Relaxed surfaces of VGeNi6 (P4/mmm)

Miller indices refer to the conventional cell with roughly a = 3.5 Å, c = 7.2 Å. A slab's termination, or an adsorbate's site, needn't be the most stable one. Unless it was free, the lattice is the bulk crystal's, which may come from another functional.

A (001) slab (8 Ge, 48 Ni and 8 V atoms), relaxed in r2SCAN:
64
Lattice="3.5358 0 0 0 14.1432 0 0 0 28.6275" pbc="T T F"
Ni 0 0.047 7.312
Ge 1.768 1.778 7.398
Ni 0 3.341 7.395
Ge 1.768 12.442 7.469
Ni 1.768 3.528 9.108
Ni 0 5.236 9.091
Ni 1.768 7.061 9.136
Ni 0 8.849 9.117
Ni 1.768 10.615 9.056
Ni 0 12.388 9.088
Ni 1.768 0.03 9.157
Ni 0 1.749 9.198
V 0 7.079 10.733
V 0 10.597 10.748
V 0 3.564 10.802
Ni 1.768 5.291 10.777
Ni 1.768 8.865 10.757
Ni 1.768 12.375 10.827
V 0 14.137 10.839
Ni 1.768 1.789 10.883
Ni 1.768 3.555 12.545
Ni 0 5.323 12.51
Ni 1.768 7.078 12.488
Ni 0 8.84 12.497
Ni 1.768 10.609 12.506
Ni 0 12.362 12.527
Ni 0 1.78 12.558
Ni 1.768 14.14 12.553
Ni 0 0.001 14.333
Ge 1.768 1.772 14.348
Ni 0 3.545 14.322
Ge 1.768 5.31 14.304
Ni 0 7.072 14.295
Ge 1.768 8.843 14.279
Ni 0 10.616 14.305
Ge 1.768 12.382 14.324
Ni 1.768 0.006 16.139
Ni 0 1.768 16.13
Ni 1.768 3.537 16.121
Ni 0 5.291 16.101
Ni 1.768 7.069 16.075
Ni 0 8.852 16.07
Ni 1.768 10.626 16.083
Ni 0 12.394 16.117
Ni 1.768 8.861 17.745
Ni 1.768 5.303 17.8
V 0 7.065 17.788
V 0 10.636 17.825
V 0 0.007 17.895
Ni 1.768 1.794 17.87
V 0 3.526 17.879
Ni 1.768 12.363 17.851
Ni 0 8.82 19.43
Ni 0 1.777 19.511
Ni 0 5.317 19.54
Ni 1.768 7.102 19.471
Ni 1.768 10.599 19.519
Ni 0 12.308 19.536
Ni 1.768 14.133 19.491
Ni 1.768 3.543 19.572
Ge 1.768 5.37 21.159
Ge 1.768 8.85 21.229
Ni 0 10.413 21.232
Ni 0 7.118 21.316
